Relaxed structures: I41/a CaWO4(112) on Fm-3m CeO2(111)

1 cell of CaWO4(112) on 4 of CeO2(111), with [11-1] along [1-21]; the film is strained by +3.8% and −1.4% in the plane and −0.5% along its normal. The learned potential PET-MAD placed the film on the substrate, for up to three pairs of terminations. DFT then relaxed up to 6 Å on each side of the interface, with the rest of the substrate held and the rest of the film rigid, and the same atoms of each slab alone.

The interface (12 Ca, 24 Ce, 96 O and 12 W atoms), relaxed in r2SCAN+rVV10:
144
Lattice="0 6.6408 0 -7.6681 0 0 0 0 50.4" pbc="T T F"
O -7.664 0.002 6.947
O -3.83 0.002 6.947
O -5.747 3.322 6.947
O -1.913 3.322 6.947
Ce -5.749 1.106 7.702
Ce -1.915 1.106 7.702
Ce -7.666 4.427 7.702
Ce -3.832 4.427 7.702
O -7.666 2.215 8.5
O -3.832 2.215 8.5
O -5.749 5.535 8.5
O -1.915 5.535 8.5
O -5.75 1.107 10.021
O -1.916 1.107 10.021
O -7.667 4.428 10.021
O -3.833 4.428 10.021
Ce -3.836 2.216 10.817
Ce -0.002 2.216 10.817
Ce -5.753 5.536 10.817
Ce -1.919 5.536 10.817
O -3.834 0 11.592
O 0 0 11.592
O -5.751 3.32 11.592
O -1.917 3.32 11.592
O -3.834 2.214 13.154
O 0 2.214 13.154
O -5.751 5.534 13.154
O -1.917 5.534 13.154
Ce -3.834 0 13.937
Ce 0 0 13.937
Ce -5.751 3.32 13.937
Ce -1.917 3.32 13.937
O -5.751 1.107 14.719
O -1.917 1.107 14.719
O -3.834 4.427 14.719
O 0 4.427 14.719
O -3.834 0 16.285
O 0 0 16.285
O -5.751 3.32 16.285
O -1.917 3.32 16.285
Ce -5.751 1.107 17.067
Ce -1.917 1.107 17.067
Ce -3.834 4.427 17.067
Ce 0 4.427 17.067
O -3.834 2.214 17.85
O 0 2.214 17.85
O -5.751 5.534 17.85
O -1.917 5.534 17.85
O -5.746 1.115 19.413
O -1.924 1.127 19.427
O -7.657 4.412 19.404
O -3.843 4.415 19.414
Ce -3.828 2.216 20.199
Ce -0.003 2.201 20.206
Ce -5.762 5.534 20.187
Ce -1.909 5.55 20.198
O 0 6.626 20.932
O -5.762 3.294 21.023
O -1.897 3.393 20.991
O -3.845 6.616 20.97
O -3.711 2.151 22.501
O -5.773 5.572 22.528
O -0.099 2.141 22.565
O -1.913 5.63 22.612
Ce -5.765 3.298 23.315
Ce -1.901 3.401 23.307
Ce -3.896 6.636 23.299
Ce -7.616 6.618 23.394
O -3.899 4.391 23.911
O -5.641 1.193 24.063
O -7.611 4.315 24.072
O -2.083 1.195 24.52
O -7.638 0.067 25.478
O -2.171 3.916 25.641
O -4.104 6.154 25.779
O -5.365 3.492 25.903
W -3.82 4.434 26.212
W -1.718 1.127 26.369
Ca -5.772 1.153 26.462
Ca -0.038 4.598 26.494
O -0.402 2.241 26.847
O -3.251 1.816 27.008
O -1.658 6.229 27.271
O -6.088 5.8 27.755
O -3.603 4.412 27.974
O -6.151 1.885 28.71
O -0.326 4.136 28.871
O -1.522 1.553 29.283
Ca -3.816 2.521 29.438
W -0.009 2.491 29.476
Ca -1.961 5.845 29.514
W -5.769 5.885 29.505
O -4.251 0.185 29.699
O -5.407 4.267 30.159
O -7.257 6.513 30.3
O -2.29 3.862 30.776
O -7.384 2.566 31.238
O -2.412 6.583 31.727
O -4.179 2.156 31.861
O -5.363 6.187 32.288
W -3.886 0.535 32.546
Ca -5.798 3.865 32.535
W -1.954 3.895 32.541
Ca -0.039 0.561 32.553
O -0.473 4.876 32.809
O -1.653 2.273 33.22
O -3.428 4.474 33.369
O -6.124 1.864 33.848
O -3.55 0.568 34.309
O -6.246 4.585 34.799
O -0.345 0.158 34.932
O -1.529 4.19 35.359
W -5.788 1.897 35.612
Ca -1.964 1.867 35.606
Ca -3.873 5.204 35.624
W -0.052 5.178 35.617
O -4.307 2.878 35.88
O -5.487 0.275 36.291
O -7.262 2.476 36.441
O -2.29 6.507 36.919
O -7.384 5.211 37.38
O -2.417 2.546 37.888
O -4.204 4.806 38.006
O -5.38 2.229 38.482
W -3.886 3.192 38.696
Ca -0.034 3.229 38.737
Ca -5.86 6.517 38.695
W -2.008 6.593 38.678
O -0.516 0.897 38.956
O -1.636 4.985 39.35
O -3.528 0.504 39.459
O -6.112 4.541 40.006
O -3.494 3.233 40.443
O -6.301 0.578 40.996
O -0.568 2.833 41.086
O -1.752 0.311 41.58
Ca -4.134 1.169 41.603
Ca -1.927 4.676 41.65
W -0.175 1.214 41.775
W -5.828 4.61 41.79
O -4.318 5.551 42.173
O -5.458 2.981 42.359
O -7.353 5.16 42.528
O -7.652 1.449 43.456

The strained slab of I41/a CaWO4(112) alone (12 Ca, 48 O and 12 W atoms), relaxed in r2SCAN+rVV10:
72
Lattice="0 6.6408 0 -7.6681 0 0 0 0 32" pbc="T T F"
O -2.009 1.02 6.65
O -2.329 3.918 7.567
O -4.197 6.118 7.724
O -5.344 3.54 7.913
W -1.834 1.241 8.334
W -3.845 4.491 8.306
Ca -0.079 4.418 8.433
Ca -5.54 1.281 8.472
O -0.256 2.145 8.537
O -1.44 6.253 9.002
O -3.384 1.864 9.108
O -6.168 5.852 9.637
O -3.57 4.559 10.089
O -6.134 1.924 10.627
O -0.357 4.106 10.731
O -1.486 1.547 11.111
W -7.659 2.49 11.397
Ca -3.814 2.569 11.393
W -5.786 5.898 11.388
Ca -1.969 5.858 11.354
O -4.289 0.212 11.624
O -5.482 4.278 12.071
O -7.256 6.548 12.196
O -2.289 3.877 12.697
O -7.383 2.581 13.158
O -2.411 6.598 13.648
O -4.179 2.171 13.781
O -5.363 6.202 14.209
W -3.885 0.55 14.466
Ca -0.039 0.576 14.473
Ca -5.798 3.88 14.455
W -1.953 3.91 14.462
O -0.473 4.891 14.729
O -1.653 2.288 15.14
O -3.428 4.489 15.29
O -6.123 1.879 15.768
O -3.549 0.583 16.23
O -6.245 4.6 16.719
O -0.345 0.173 16.853
O -1.529 4.205 17.28
W -5.787 1.912 17.533
Ca -1.964 1.882 17.526
Ca -3.873 5.219 17.545
W -0.051 5.193 17.538
O -4.307 2.893 17.801
O -5.487 0.29 18.212
O -7.262 2.491 18.361
O -2.289 6.522 18.84
O -7.383 5.227 19.301
O -2.417 2.562 19.809
O -4.204 4.821 19.926
O -5.379 2.244 20.403
W -3.886 3.207 20.617
Ca -5.859 6.532 20.615
W -2.008 6.608 20.598
Ca -0.033 3.244 20.658
O -0.516 0.912 20.876
O -1.635 5 21.271
O -3.528 0.519 21.38
O -6.111 4.556 21.927
O -3.493 3.249 22.363
O -6.301 0.593 22.917
O -0.567 2.848 23.006
O -1.752 0.326 23.5
Ca -4.134 1.184 23.523
Ca -1.926 4.691 23.571
W -0.175 1.229 23.695
W -5.827 4.625 23.711
O -4.318 5.566 24.093
O -5.457 2.996 24.28
O -7.353 5.176 24.448
O -7.652 1.464 25.376
